Relaxed point defects in LaZr2N2 (Immm)

Each is one defect in a periodic cell, named by the atoms that it adds and removes. Nearby atoms may have rearranged, and its site needn't be the most stable one. Unless it was free, the lattice is the bulk crystal's, which may come from another functional.

One N vacancy (La10N19Zr20, net moment 0.5 μB), relaxed in r2SCAN:
49
Lattice="-3.4583 8.9706 0 -5.1874 -6.728 -5.6155 -8.6457 -2.2427 5.6155" pbc="T T T"
N -6.915 -2.228 -3.577
N -10.396 2.247 -3.591
Zr -6.908 -4.481 -3.465
Zr -10.368 0.009 -3.478
Zr -6.917 -0.046 -3.429
Zr -6.917 4.528 -3.425
Zr -12.105 -2.24 -2.152
Zr -8.646 -6.728 -2.147
Zr -8.651 -2.245 -2.144
Zr -5.186 -2.243 -2.138
Zr -8.731 2.244 -2.075
Zr -5.102 2.238 -2.072
N -12.104 -4.485 -2.039
N -8.658 -4.49 -2.03
N -5.202 -4.499 -2.016
N -12.11 0 -2.042
N -8.659 0.007 -2.029
N -5.173 0.013 -2.022
N -5.171 4.477 -2.024
La -13.808 -0.002 -0.055
La -13.831 -4.485 -0.004
La -10.376 -4.492 -0.002
La -10.377 0 -0.005
La -6.919 0.012 -0.012
La -3.456 0.008 0
La -10.381 4.476 -0.003
La -6.914 4.475 -0.01
La -3.456 4.484 -0.002
N -12.103 -4.5 2.034
N -12.083 -0.005 2.026
N -8.648 0 2.022
N -5.187 0.003 2.022
N -12.105 4.485 2.028
N -8.647 4.483 2.024
N -5.187 4.483 2.03
Zr -12.109 -2.245 2.147
Zr -8.641 -2.244 2.13
Zr -12.114 2.232 2.147
Zr -8.642 2.242 2.143
Zr -5.192 2.243 2.142
Zr -8.652 6.727 2.125
Zr -10.37 -4.483 3.469
Zr -10.374 -0.001 3.472
Zr -6.918 -0.006 3.463
Zr -10.375 4.487 3.465
N -10.367 -2.239 3.584
N -6.917 -2.246 3.581
N -10.366 2.243 3.576
La -8.666 -2.236 5.564
